Relaxed point defects in Ga2SSe (P63mc)

Each is one defect in a periodic cell, named by the atoms that it adds and removes. Nearby atoms may have rearranged, and its site needn't be the most stable one. Unless it was free, the lattice is the bulk crystal's, which may come from another functional.

One Ga vacancy (Ga27S14Se14, charge +1, atomic moments summing to 1.3 μB), relaxed in r2SCAN+rVV10:
55
Lattice="7.3356 6.3528 0 -1.8339 9.5292 0 0 0 15.8395" pbc="T T T"
S 0.167 10.499 1.587
S 1.998 7.33 1.722
S 3.82 10.51 1.706
S 5.558 13.672 1.748
S 3.763 4.263 1.755
S 0.122 4.095 1.985
S 5.712 7.398 1.976
Ga 0.12 8.379 2.62
Ga 1.975 11.609 2.611
Ga 0.326 1.945 2.857
Ga 5.594 5.223 2.873
Ga 1.942 5.284 2.877
Ga 3.753 8.456 2.854
Ga 5.551 11.589 2.87
Ga 1.749 11.767 5.03
Ga -0.099 8.49 5.052
Se 1.126 1.485 5.222
Ga 5.459 5.347 5.311
Ga 1.714 5.354 5.309
Ga 3.641 8.502 5.285
Ga 5.422 11.663 5.305
Se 3.571 4.231 6.429
Se 1.709 7.553 6.434
Se 3.459 10.671 6.412
Se -0.095 4.212 6.463
Se 5.461 7.474 6.478
Se 5.521 13.851 6.451
S 0 2.106 9.63
S 1.82 5.289 9.631
S 5.488 5.294 9.627
S -0.014 8.478 9.642
S 3.664 8.46 9.629
S 1.811 11.642 9.641
S 5.495 11.639 9.623
Ga -0.006 4.223 10.663
Ga 3.662 4.233 10.667
Ga 1.827 7.41 10.659
Ga 5.507 7.409 10.668
Ga -0.008 10.588 10.692
Ga 3.661 10.583 10.656
Ga 5.492 13.758 10.661
Ga 0.001 4.225 13.104
Ga 3.668 4.236 13.109
Ga 1.839 7.397 13.104
Ga 5.506 7.404 13.108
Ga -0.004 10.583 13.127
Ga 3.676 10.571 13.101
Ga 5.497 13.751 13.105
Se -0.013 2.117 14.313
Se 1.821 5.285 14.302
Se 5.496 5.289 14.305
Se -0.005 8.453 14.294
Se 3.661 8.459 14.301
Se 1.839 11.642 14.293
Se 5.495 11.636 14.299

One Ga vacancy (Ga27S14Se14, charge -1), relaxed in r2SCAN+rVV10:
55
Lattice="7.3356 6.3528 0 -1.8339 9.5292 0 0 0 15.8395" pbc="T T T"
S 1.979 7.474 1.618
S 3.742 10.55 1.639
S 5.531 13.816 1.638
S 3.803 4.324 1.67
S 0.115 4.192 1.903
S 0.009 10.696 1.902
S 5.781 7.576 2.268
Ga 1.963 5.397 2.711
Ga 0.084 8.447 2.664
Ga 1.978 11.702 2.686
Ga 5.519 11.701 2.68
Ga 5.593 5.275 2.904
Ga 3.689 8.531 2.891
Ga 0.235 2.274 3.499
Ga 1.832 5.304 5.131
Ga -0.031 8.348 5.084
Ga 1.833 11.63 5.098
Ga 5.376 11.646 5.097
Ga 5.454 5.273 5.341
Ga 3.633 8.381 5.323
Se -0.08 3.859 5.636
Se -0.322 10.675 5.649
Se 3.57 4.142 6.414
Se 1.717 7.355 6.449
Se 5.471 7.382 6.408
Se 3.595 10.575 6.407
Se 5.526 13.681 6.411
S -0.012 2.124 9.608
S 1.801 5.29 9.643
S 5.476 5.278 9.634
S -0.027 8.482 9.642
S 3.636 8.473 9.634
S 1.805 11.641 9.644
S 5.482 11.638 9.642
Ga 5.493 7.413 10.633
Ga -0.018 4.222 10.68
Ga 3.644 4.232 10.674
Ga 1.811 7.412 10.671
Ga -0.027 10.597 10.681
Ga 3.648 10.585 10.676
Ga 5.485 13.76 10.671
Ga -0.014 4.221 13.118
Ga 3.655 4.236 13.113
Ga 1.824 7.41 13.11
Ga 5.503 7.416 13.074
Ga -0.026 10.6 13.12
Ga 3.654 10.592 13.114
Ga 5.49 13.765 13.11
Se -0.034 2.113 14.331
Se 1.81 5.292 14.311
Se 5.484 5.31 14.295
Se -0.016 8.476 14.305
Se 3.665 8.464 14.29
Se 1.81 11.648 14.316
Se 5.485 11.648 14.311

One Ga vacancy (Ga27S14Se14, charge -3), loosely relaxed in r2SCAN+rVV10:
55
Lattice="7.3356 6.3528 0 -1.8339 9.5292 0 0 0 15.8395" pbc="T T T"
S 0.079 4.29 1.603
S 5.496 7.344 1.599
S 0.175 10.525 1.572
S 3.721 4.173 1.678
S 1.902 7.388 1.674
S 3.806 10.571 1.689
S 5.559 13.796 1.691
Ga 1.834 5.243 2.654
Ga 5.521 5.351 2.659
Ga 3.795 8.397 2.653
Ga 0.086 8.543 2.655
Ga 1.867 11.553 2.655
Ga 5.673 11.629 2.658
Ga 0.079 2.063 4.418
Ga 1.856 5.251 5.104
Ga 5.545 5.328 5.102
Ga 3.776 8.41 5.105
Ga 0.079 8.518 5.107
Ga 1.871 11.58 5.101
Ga 5.636 11.62 5.097
Se 0.077 4.152 6.276
Se 3.738 4.196 6.286
Se 1.904 7.388 6.301
Se 5.621 7.417 6.288
Se 0.056 10.593 6.318
Se 3.769 10.566 6.276
Se 5.573 13.762 6.278
S 1.754 5.312 9.647
S 5.427 5.318 9.645
S -0.073 8.493 9.65
S 1.756 11.668 9.65
S -0.076 2.137 9.655
S 3.593 8.491 9.652
S 5.428 11.664 9.65
Ga -0.069 4.254 10.695
Ga 3.599 4.259 10.689
Ga 1.764 7.429 10.69
Ga 5.432 7.431 10.693
Ga -0.069 10.609 10.694
Ga 3.596 10.61 10.69
Ga 5.432 13.785 10.689
Ga -0.068 4.248 13.141
Ga 3.601 4.257 13.129
Ga 1.764 7.427 13.131
Ga 5.438 7.432 13.14
Ga -0.072 10.61 13.141
Ga 3.594 10.607 13.13
Ga 5.432 13.783 13.13
Se 1.758 5.312 14.335
Se 5.427 5.311 14.336
Se -0.076 8.488 14.332
Se 3.589 8.489 14.33
Se 1.76 11.669 14.333
Se 5.422 11.665 14.331
Se -0.077 2.136 14.35

One Ga vacancy (Ga27S14Se14, charge -2, atomic moments summing to 0.7 μB), loosely relaxed in r2SCAN+rVV10:
55
Lattice="7.3356 6.3528 0 -1.8339 9.5292 0 0 0 15.8395" pbc="T T T"
S 3.718 4.199 1.645
S 1.894 7.389 1.592
S 3.766 10.564 1.642
S 5.555 13.774 1.649
S 0.072 4.147 1.925
S 5.615 7.439 1.922
S 0.026 10.595 1.892
Ga 1.891 5.305 2.691
Ga 5.525 5.277 2.699
Ga 0.087 8.446 2.685
Ga 3.698 8.434 2.688
Ga 1.921 11.6 2.691
Ga 5.577 11.661 2.7
Ga 0.044 2.112 4.056
Ga 5.546 5.25 5.128
Ga 1.916 5.324 5.128
Ga 0.078 8.418 5.126
Ga 3.669 8.453 5.12
Ga 1.927 11.637 5.12
Ga 5.533 11.662 5.131
Se 0.071 4.073 6.01
Se 5.679 7.486 6.009
Se -0.057 10.644 6.02
Se 3.729 4.218 6.368
Se 1.892 7.397 6.413
Se 3.729 10.56 6.365
Se 5.569 13.759 6.371
S -0.06 2.131 9.62
S 1.767 5.302 9.643
S 5.444 5.312 9.641
S -0.059 8.493 9.645
S 3.614 8.483 9.648
S 1.769 11.66 9.639
S 5.443 11.658 9.642
Ga -0.058 4.237 10.68
Ga 3.614 4.25 10.679
Ga 1.779 7.423 10.679
Ga 5.459 7.429 10.681
Ga -0.062 10.611 10.682
Ga 3.61 10.604 10.68
Ga 5.449 13.779 10.68
Ga -0.055 4.232 13.124
Ga 3.611 4.247 13.124
Ga 1.779 7.42 13.122
Ga 5.462 7.431 13.126
Ga -0.066 10.61 13.128
Ga 3.613 10.6 13.123
Ga 5.45 13.781 13.124
Se 1.765 5.302 14.322
Se 5.438 5.311 14.321
Se -0.057 8.489 14.321
Se 3.61 8.479 14.317
Se 1.77 11.656 14.325
Se 5.445 11.659 14.318
Se -0.062 2.132 14.356

One Se vacancy (Ga28S14Se13, charge +2), relaxed in r2SCAN+rVV10:
55
Lattice="7.3356 6.3528 0 -1.8339 9.5292 0 0 0 15.8395" pbc="T T T"
S 0.039 4.217 1.719
S 3.707 4.224 1.718
S 1.875 7.402 1.719
S 5.547 7.405 1.715
S 0.035 10.577 1.718
S 3.704 10.578 1.716
S 5.541 13.752 1.718
Ga 0.034 2.105 2.768
Ga 1.866 5.282 2.76
Ga 5.537 5.288 2.759
Ga 0.034 8.46 2.761
Ga 3.706 8.459 2.759
Ga 1.863 11.635 2.76
Ga 5.535 11.632 2.761
Ga 0.031 2.111 5.203
Ga 1.866 5.285 5.199
Ga 5.535 5.285 5.197
Ga 0.033 8.462 5.199
Ga 3.697 8.462 5.198
Ga 1.867 11.639 5.199
Ga 5.532 11.639 5.199
Se 0.038 4.229 6.395
Se 3.708 4.227 6.391
Se 1.872 7.401 6.392
Se 5.538 7.402 6.392
Se 0.04 10.581 6.393
Se 3.707 10.578 6.392
Se 5.542 13.756 6.391
S -0.036 2.125 9.596
S 1.812 5.319 9.617
S 5.462 5.288 9.614
S -0.04 8.453 9.636
S 3.606 8.485 9.632
S 1.809 11.662 9.627
S 5.442 11.665 9.622
Ga -0.034 4.25 10.533
Ga 5.466 7.417 10.535
Ga -0.032 10.593 10.547
Ga 3.632 4.246 10.659
Ga 1.798 7.415 10.686
Ga 3.635 10.594 10.67
Ga 5.459 13.774 10.669
Ga -0.048 4.558 12.967
Ga 5.198 7.243 12.968
Ga 0.26 10.457 12.983
Ga 3.623 4.248 13.108
Ga 3.65 10.582 13.119
Ga 5.473 13.78 13.121
Ga 1.784 7.408 13.16
Se 1.754 5.24 14.369
Se 5.486 5.326 14.36
Se -0.069 8.537 14.378
Se 3.671 8.456 14.362
Se 5.486 11.602 14.37
Se 1.779 11.68 14.363

One Se vacancy (Ga28S14Se13, charge -2), loosely relaxed in r2SCAN+rVV10:
55
Lattice="7.3356 6.3528 0 -1.8339 9.5292 0 0 0 15.8395" pbc="T T T"
S 0.014 4.212 1.712
S 3.69 4.226 1.697
S 1.854 7.395 1.699
S 5.533 7.411 1.704
S 0.004 10.581 1.713
S 3.678 10.577 1.697
S 5.52 13.752 1.704
Ga 1.849 5.278 2.736
Ga 5.517 5.288 2.731
Ga 0.014 8.454 2.736
Ga 3.681 8.459 2.727
Ga 1.842 11.639 2.735
Ga 5.506 11.632 2.734
Ga 0.01 2.107 2.773
Ga 0.014 2.109 5.208
Ga 1.853 5.286 5.175
Ga 5.516 5.287 5.172
Ga 0.018 8.46 5.174
Ga 3.683 8.461 5.168
Ga 1.854 11.64 5.175
Ga 5.511 11.637 5.173
Se 0.021 4.24 6.381
Se 3.694 4.227 6.379
Se 1.859 7.404 6.377
Se 5.514 7.399 6.386
Se 0.033 10.575 6.382
Se 3.691 10.573 6.377
Se 5.525 13.755 6.373
S 0.069 2.177 9.515
S 1.879 5.305 9.588
S 0.018 8.438 9.604
S 1.901 11.706 9.574
S 5.458 11.667 9.636
S 5.537 5.366 9.683
S 3.696 8.474 9.728
Ga 0.011 4.263 10.691
Ga 3.704 4.268 10.68
Ga 1.837 7.383 10.687
Ga 0.064 10.62 10.69
Ga 3.643 10.616 10.727
Ga 5.527 13.779 10.699
Ga 5.669 7.503 10.773
Ga -0.358 3.911 13.119
Ga 3.649 4.272 13.133
Ga 1.8 7.281 13.122
Ga 6.201 7.849 13.146
Ga -0.447 10.546 13.13
Ga 5.448 13.785 13.143
Ga 3.471 10.541 13.177
Se 1.62 5.097 14.218
Se 5.5 5.481 14.234
Se 3.724 8.359 14.187
Se 0.012 8.398 14.306
Se 1.59 11.659 14.263
Se 5.331 11.665 14.308

One Se vacancy (Ga28S14Se13, charge -1, atomic moments summing to 0.6 μB), relaxed in r2SCAN+rVV10:
55
Lattice="7.3356 6.3528 0 -1.8339 9.5292 0 0 0 15.8395" pbc="T T T"
S 0.02 4.213 1.709
S 3.696 4.226 1.695
S 1.856 7.395 1.697
S 5.535 7.411 1.709
S 0.01 10.581 1.705
S 3.683 10.577 1.695
S 5.527 13.75 1.701
Ga 1.854 5.279 2.731
Ga 5.524 5.285 2.732
Ga 0.018 8.457 2.733
Ga 3.681 8.461 2.73
Ga 1.846 11.638 2.73
Ga 5.512 11.631 2.734
Ga 0.017 2.107 2.767
Ga 0.015 2.107 5.202
Ga 1.853 5.29 5.171
Ga 5.519 5.288 5.171
Ga 0.021 8.46 5.172
Ga 3.687 8.463 5.17
Ga 1.857 11.642 5.17
Ga 5.515 11.639 5.172
Se 0.024 4.238 6.373
Se 3.693 4.23 6.371
Se 1.863 7.406 6.374
Se 5.517 7.398 6.383
Se 0.037 10.576 6.374
Se 3.692 10.577 6.375
Se 5.526 13.757 6.37
S 0.024 2.148 9.491
S 1.831 5.301 9.628
S -0.01 8.462 9.646
S 5.455 11.645 9.649
S 5.518 5.334 9.674
S 3.674 8.467 9.712
S 1.84 11.687 9.65
Ga -0.015 4.21 10.659
Ga 3.679 4.279 10.695
Ga 1.82 7.397 10.695
Ga 5.61 7.474 10.723
Ga -0.027 10.628 10.672
Ga 3.633 10.599 10.73
Ga 5.504 13.757 10.7
Ga -0.236 3.9 13.101
Ga 3.667 4.316 13.137
Ga 1.802 7.32 13.126
Ga 6.042 7.777 13.131
Ga -0.387 10.658 13.133
Ga 5.5 13.748 13.139
Ga 3.521 10.55 13.172
Se 1.644 5.129 14.25
Se 5.559 5.465 14.241
Se 3.742 8.369 14.221
Se 0.005 8.477 14.296
Se 5.411 11.608 14.307
Se 1.65 11.689 14.267

One S vacancy (Ga28S13Se14, charge +2), relaxed in r2SCAN+rVV10:
55
Lattice="7.3356 6.3528 0 -1.8339 9.5292 0 0 0 15.8395" pbc="T T T"
S 0.027 4.23 1.673
S 3.695 4.23 1.677
S 1.862 7.405 1.676
S 5.525 7.404 1.671
S 0.03 10.581 1.674
S 3.695 10.581 1.677
S 5.531 13.759 1.678
Ga 0.021 2.109 2.707
Ga 1.854 5.287 2.714
Ga 5.524 5.29 2.716
Ga 0.024 8.465 2.715
Ga 3.69 8.463 2.716
Ga 1.855 11.64 2.715
Ga 5.524 11.639 2.715
Ga 0.021 2.115 5.141
Ga 1.854 5.288 5.154
Ga 5.522 5.293 5.156
Ga 0.02 8.472 5.156
Ga 3.692 8.465 5.156
Ga 1.852 11.641 5.155
Ga 5.525 11.638 5.155
Se 3.696 4.228 6.349
Se 1.86 7.407 6.346
Se 3.695 10.583 6.35
Se 5.53 13.758 6.347
Se 0.03 4.221 6.352
Se 5.539 7.412 6.352
Se 0.02 10.591 6.352
S 1.785 5.274 9.603
S 5.44 5.301 9.608
S -0.039 8.501 9.596
S 3.656 8.461 9.596
S 1.849 11.643 9.61
S 5.504 11.685 9.607
Ga 1.803 7.415 10.642
Ga 3.616 4.205 10.693
Ga 3.714 10.583 10.684
Ga 5.455 13.831 10.689
Ga -0.031 4.587 10.818
Ga 5.18 7.241 10.813
Ga 0.295 10.437 10.804
Ga 3.639 4.227 13.133
Ga 1.813 7.414 13.104
Ga 3.659 10.59 13.125
Ga 5.468 13.779 13.13
Ga -0.022 4.233 13.245
Ga 5.481 7.421 13.243
Ga -0.036 10.603 13.233
Se 1.823 5.315 14.332
Se 5.463 5.285 14.339
Se -0.026 8.458 14.317
Se 3.615 8.485 14.331
Se 1.821 11.648 14.331
Se 5.46 11.665 14.337
Se -0.032 2.123 14.38

One S vacancy (Ga28S13Se14, charge -2), loosely relaxed in r2SCAN+rVV10:
55
Lattice="7.3356 6.3528 0 -1.8339 9.5292 0 0 0 15.8395" pbc="T T T"
S 5.518 7.4 1.747
S 0.023 4.233 1.757
S 3.694 4.226 1.754
S 1.858 7.403 1.754
S 0.026 10.574 1.754
S 3.69 10.573 1.757
S 5.524 13.758 1.757
Ga 0.014 2.106 2.774
Ga 1.855 5.285 2.794
Ga 5.518 5.288 2.796
Ga 0.02 8.459 2.795
Ga 3.685 8.459 2.798
Ga 1.852 11.637 2.792
Ga 5.514 11.64 2.792
Ga 0.011 2.104 5.212
Ga 1.851 5.283 5.235
Ga 5.516 5.285 5.239
Ga 0.016 8.455 5.235
Ga 3.684 8.458 5.24
Ga 1.847 11.64 5.234
Ga 5.507 11.631 5.232
Se 0.017 4.215 6.425
Se 3.69 4.225 6.44
Se 1.858 7.399 6.439
Se 5.532 7.407 6.438
Se 0.013 10.58 6.427
Se 3.683 10.575 6.437
Se 5.522 13.749 6.43
S 0.004 8.333 9.61
S 1.627 11.626 9.61
S 5.332 11.692 9.596
S 1.687 5.146 9.652
S 5.463 5.396 9.669
S 3.716 8.405 9.706
Ga -0.332 4.016 10.621
Ga 3.628 4.222 10.606
Ga 1.83 7.284 10.616
Ga 6.247 7.89 10.562
Ga -0.399 10.483 10.554
Ga 3.499 10.552 10.571
Ga 5.413 13.783 10.612
Ga 5.67 7.52 12.937
Ga 1.836 7.393 13.048
Ga 0.029 10.631 13.027
Ga 3.639 10.635 13.019
Ga -0.008 4.313 13.073
Ga 3.666 4.251 13.059
Ga 5.52 13.775 13.051
Se 3.716 8.479 14.148
Se 5.51 5.386 14.182
Se 1.859 5.326 14.325
Se 0.013 8.475 14.275
Se 1.86 11.679 14.316
Se 5.443 11.681 14.304
Se 0.064 2.187 14.357

One interstitial Ga atom (Ga29S14Se14, charge -1), loosely relaxed in r2SCAN+rVV10:
57
Lattice="7.3356 6.3528 0 -1.8339 9.5292 0 0 0 15.8395" pbc="T T T"
S -0.063 4.383 1.589
S 3.605 4.355 1.649
S 5.402 7.51 1.632
S 5.427 13.903 1.636
S 1.752 7.534 1.653
S -0.079 10.716 1.667
S 3.608 10.711 1.674
Ga -0.126 2.275 2.623
Ga 1.756 5.406 2.668
Ga 5.427 5.411 2.699
Ga -0.089 8.593 2.68
Ga 3.584 8.582 2.681
Ga 1.756 11.775 2.678
Ga 5.46 11.79 2.658
Ga -0.183 2.282 5.035
Ga 1.748 5.377 5.102
Ga 5.421 5.412 5.141
Ga -0.119 8.582 5.101
Ga 3.58 8.565 5.11
Ga 1.735 11.789 5.099
Ga 5.496 11.787 5.083
Se -0.162 10.748 6.218
Se 3.591 4.346 6.337
Se -0.07 4.351 6.329
Se 1.726 7.506 6.287
Se 5.411 7.543 6.327
Se 3.618 10.722 6.253
Se 5.421 13.88 6.338
Ga 1.753 9.907 8.159
S 3.355 8.455 9.308
S 0.267 2.093 9.613
S 1.907 5.273 9.624
S 5.525 5.437 9.694
S 5.589 11.558 9.686
S -0.06 8.453 9.799
S 2.031 11.633 10.004
Ga 0.131 4.19 10.663
Ga 3.756 4.33 10.712
Ga 1.844 7.371 10.656
Ga 5.381 13.72 10.722
Ga 5.751 7.682 10.837
Ga 4.42 9.859 10.841
Ga 0.107 10.619 10.827
Ga 0.075 4.127 13.105
Ga 3.756 4.202 13.149
Ga 1.942 7.335 13.097
Ga 3.748 10.416 13.077
Ga 5.701 7.208 13.219
Ga 0.024 10.533 13.227
Ga 5.502 13.658 13.152
Se 1.882 5.229 14.319
Se 3.751 8.317 14.35
Se 0.053 8.357 14.291
Se 5.565 11.524 14.297
Se 1.943 11.56 14.281
Se 0.079 2.092 14.458
Se 5.563 5.131 14.488

One interstitial Ga atom (Ga29S14Se14, charge -3), loosely relaxed in r2SCAN+rVV10:
57
Lattice="7.3356 6.3528 0 -1.8339 9.5292 0 0 0 15.8395" pbc="T T T"
S 2.012 7.171 1.345
S 3.965 10.394 1.401
S 3.78 4.196 1.543
S 5.468 13.722 1.494
S 0.119 4.123 1.735
S 5.619 7.332 1.727
S 0.363 10.327 1.793
Ga 3.653 8.327 2.508
Ga 1.952 5.204 2.62
Ga 2.283 11.589 2.626
Ga 5.595 11.657 2.558
Ga 5.554 5.229 2.658
Ga 0.173 8 2.771
Ga 6.369 8.975 3.428
Ga -0.347 10.725 3.924
Ga 3.664 8.508 4.969
Ga 1.649 11.616 5.049
Ga 5.44 11.626 4.994
Ga 5.48 5.246 5.109
Ga 1.808 5.387 5.064
Ga -0.112 8.712 5.328
Ga 0.088 2.052 5.788
Se 3.589 10.589 6.226
Se 3.604 4.218 6.272
Se 1.822 7.489 6.292
Se 5.438 13.704 6.332
Se -0.026 4.4 6.383
Se 5.327 7.35 6.401
Se -0.141 10.513 7.211
S -0.064 2.194 9.69
S 1.839 5.31 9.66
S 5.504 5.343 9.661
S 0.011 8.44 9.703
S 3.638 8.501 9.669
S 1.88 11.703 9.668
S 5.497 11.681 9.66
Ga -0.001 10.63 10.59
Ga -0.009 4.299 10.717
Ga 3.687 4.287 10.702
Ga 1.846 7.407 10.729
Ga 5.468 7.464 10.706
Ga 3.686 10.625 10.708
Ga 5.49 13.791 10.708
Ga 0.004 10.62 13.041
Ga 0.008 4.266 13.138
Ga 3.677 4.265 13.131
Ga 5.508 7.43 13.131
Ga 3.691 10.608 13.136
Ga 5.502 13.789 13.137
Ga 1.855 7.41 13.152
Se 0.016 2.128 14.31
Se 5.498 5.323 14.336
Se 0.006 8.518 14.293
Se 3.679 8.495 14.33
Se 1.823 11.657 14.295
Se 5.507 11.677 14.341
Se 1.834 5.295 14.351

One interstitial Ga atom (Ga29S14Se14, charge -2, atomic moments summing to 0.5 μB), loosely relaxed in r2SCAN+rVV10:
57
Lattice="7.3356 6.3528 0 -1.8339 9.5292 0 0 0 15.8395" pbc="T T T"
S 2.057 7.127 1.349
S 5.426 13.706 1.445
S 0.274 10.275 1.645
S 3.843 10.439 1.609
S 0.063 4.143 1.739
S 3.758 4.11 1.725
S 5.616 7.354 1.741
Ga 0.161 7.945 2.646
Ga 3.645 8.278 2.582
Ga 5.585 11.71 2.607
Ga 1.898 5.195 2.675
Ga 5.598 5.246 2.69
Ga 2.021 11.477 2.664
Ga 6.321 9.034 3.421
Ga -0.472 10.693 3.776
Ga 3.736 8.504 5.028
Ga 5.512 11.687 5.043
Ga 5.555 5.287 5.131
Ga 1.832 5.412 5.102
Ga -0.055 8.653 5.138
Ga 1.611 11.58 5.187
Ga 0.083 2.135 5.715
Se 3.665 10.618 6.231
Se 3.663 4.255 6.254
Se 1.837 7.533 6.288
Se 0.01 4.427 6.435
Se 5.535 13.786 6.351
Se 5.399 7.357 6.459
Se 0.081 10.686 6.979
S 5.498 5.33 9.649
S 5.495 11.684 9.644
S -0.03 2.152 9.672
S 1.836 5.317 9.65
S -0.001 8.481 9.68
S 3.654 8.506 9.66
S 1.864 11.697 9.684
Ga -0.009 4.283 10.685
Ga 3.681 4.286 10.698
Ga 1.841 7.43 10.698
Ga 5.482 7.449 10.698
Ga 0.01 10.628 10.663
Ga 3.688 10.626 10.704
Ga 5.494 13.797 10.699
Ga 0.001 4.235 13.112
Ga 3.67 4.242 13.126
Ga 1.849 7.406 13.13
Ga 5.504 7.42 13.128
Ga -0.007 10.606 13.099
Ga 3.682 10.59 13.133
Ga 5.494 13.766 13.132
Se -0.003 2.123 14.327
Se 1.822 5.281 14.319
Se 5.488 5.306 14.329
Se 0.001 8.483 14.295
Se 3.668 8.477 14.33
Se 1.827 11.646 14.311
Se 5.507 11.644 14.33

One interstitial Se atom (Ga28S14Se15, charge +2), loosely relaxed in r2SCAN+rVV10:
57
Lattice="7.3356 6.3528 0 -1.8339 9.5292 0 0 0 15.8395" pbc="T T T"
Ga 0.03 8.401 1.041
S 0.228 10.682 1.136
S 5.346 7.302 1.434
S -0.038 4.173 1.618
S 1.928 7.31 1.666
S 3.666 10.595 1.703
S 5.428 13.715 1.657
S 3.663 4.151 1.758
Ga 0.019 1.894 1.918
Ga 1.792 5.172 2.695
Ga 5.471 5.351 2.742
Ga 3.716 8.497 2.693
Ga 5.512 11.598 2.723
Ga 1.773 11.554 2.781
Se 0.542 0.942 4.073
Ga 1.721 5.246 5.099
Ga 3.722 8.525 5.141
Ga 5.411 5.387 5.175
Ga 5.467 11.658 5.15
Ga 1.692 11.604 5.262
Ga -0.187 8.769 5.679
Ga -0.03 2.023 6.127
Se 1.756 7.47 6.127
Se 3.565 4.268 6.32
Se 3.655 10.619 6.36
Se 5.36 13.766 6.398
Se -0.062 4.365 6.497
Se 5.232 7.329 6.663
Se 0.193 10.673 7.06
S 0.005 2.109 9.735
S 1.848 5.289 9.652
S 5.519 5.278 9.677
S 0.007 8.444 9.733
S 3.664 8.453 9.676
S 5.515 11.637 9.662
S 1.861 11.644 9.757
Ga 0.023 4.256 10.709
Ga 3.682 4.258 10.712
Ga 1.856 7.381 10.714
Ga 5.492 7.387 10.716
Ga 0.022 10.563 10.745
Ga 3.715 10.56 10.711
Ga 5.503 13.734 10.715
Ga 3.692 4.247 13.131
Ga 0.018 4.258 13.139
Ga 5.496 7.374 13.142
Ga 3.72 10.542 13.122
Ga 5.424 13.682 13.149
Ga 1.93 7.326 13.153
Ga 0.042 10.632 13.176
Se -0.009 2.11 14.31
Se 0.003 8.408 14.307
Se 1.905 11.649 14.293
Se 1.852 5.251 14.377
Se 5.507 5.277 14.369
Se 3.675 8.457 14.361
Se 5.51 11.609 14.372

One interstitial Se atom (Ga28S14Se15, charge -2), loosely relaxed in r2SCAN+rVV10:
57
Lattice="7.3356 6.3528 0 -1.8339 9.5292 0 0 0 15.8395" pbc="T T T"
S 0.035 4.171 1.635
S 5.532 7.349 1.649
S 5.536 13.692 1.632
S 3.703 4.166 1.681
S 1.867 7.355 1.658
S 0.016 10.519 1.677
S 3.715 10.517 1.677
Ga 0.01 2.065 2.688
Ga 1.849 5.236 2.691
Ga 5.547 5.231 2.687
Ga 0.015 8.395 2.687
Ga 3.7 8.398 2.698
Ga 1.86 11.564 2.704
Ga 5.547 11.588 2.683
Ga 0.001 2.066 5.113
Ga 1.859 5.238 5.129
Ga 5.535 5.231 5.126
Ga 0.009 8.396 5.117
Ga 3.703 8.405 5.125
Ga 1.86 11.579 5.14
Ga 5.548 11.579 5.106
Se 0.039 4.175 6.325
Se 3.704 4.178 6.317
Se 5.533 7.346 6.328
Se 1.866 7.362 6.312
Se 0.003 10.522 6.287
Se 3.725 10.524 6.301
Se 5.529 13.684 6.319
Se 1.812 11.297 9.048
S 1.695 5.501 9.385
S -0.319 8.519 9.422
S 0.065 2.259 9.547
S 5.457 5.417 9.467
S 3.705 8.447 9.518
S 5.442 11.649 9.625
Ga 1.612 7.611 10.387
Ga 5.587 7.476 10.514
Ga 0.048 10.607 10.498
Ga 3.542 10.577 10.507
Ga 0.078 4.36 10.569
Ga 5.3 13.797 10.565
Ga 3.533 5.524 11.01
S 3.536 3.397 11.699
Ga 2.082 7.18 12.763
Ga 5.515 7.312 12.944
Ga 0.079 4.205 13.009
Ga 0.103 10.473 12.973
Ga 3.549 10.527 12.962
Ga 5.471 13.714 12.993
Ga 3.644 4.01 13.802
Se 0.07 2.05 14.139
Se 0.045 8.307 14.099
Se 3.697 8.373 14.141
Se 5.446 11.551 14.117
Se 1.737 5.336 14.423
Se 5.6 5.299 14.383
Se 1.836 11.27 14.607

One interstitial Se atom (Ga28S14Se15, charge +1, atomic moments summing to 0.6 μB), loosely relaxed in r2SCAN+rVV10:
57
Lattice="7.3356 6.3528 0 -1.8339 9.5292 0 0 0 15.8395" pbc="T T T"
Ga 0.036 8.347 1.063
S 0.223 10.677 1.143
S 5.372 7.314 1.439
S -0.053 4.264 1.605
S 3.662 10.558 1.736
S 5.367 13.731 1.729
S 3.621 4.13 1.763
S 1.985 7.312 1.766
Ga 0.036 1.959 1.922
Ga 1.793 5.175 2.721
Ga 3.78 8.462 2.744
Ga 5.479 11.614 2.739
Ga 5.42 5.352 2.75
Ga 1.75 11.528 2.767
Se 0.529 0.941 4.044
Ga 1.733 5.229 5.124
Ga 5.398 5.387 5.185
Ga 3.751 8.51 5.183
Ga 5.453 11.649 5.165
Ga 1.682 11.578 5.252
Ga -0.162 8.738 5.609
Ga -0.02 2 6.099
Se 1.788 7.442 6.174
Se 3.572 4.234 6.339
Se 3.645 10.611 6.386
Se 5.359 13.762 6.4
Se -0.07 4.34 6.501
Se 5.254 7.314 6.703
Se 0.19 10.647 7.044
S 1.85 5.29 9.642
S -0.001 2.118 9.716
S 5.516 5.29 9.663
S 0.003 8.447 9.723
S 3.662 8.463 9.668
S 5.515 11.639 9.652
S 1.877 11.659 9.733
Ga 0.023 4.26 10.7
Ga 3.686 4.264 10.709
Ga 1.858 7.386 10.702
Ga 5.491 7.397 10.709
Ga 0.028 10.584 10.711
Ga 3.714 10.57 10.709
Ga 5.493 13.738 10.702
Ga 0.021 4.262 13.134
Ga 3.691 4.251 13.13
Ga 1.922 7.338 13.131
Ga 5.497 7.383 13.138
Ga 0.038 10.645 13.13
Ga 3.72 10.551 13.122
Ga 5.433 13.692 13.127
Se 0.002 8.435 14.229
Se -0.004 2.118 14.3
Se 1.895 11.65 14.285
Se 1.85 5.263 14.371
Se 5.511 5.283 14.358
Se 3.672 8.459 14.354
Se 5.512 11.619 14.364
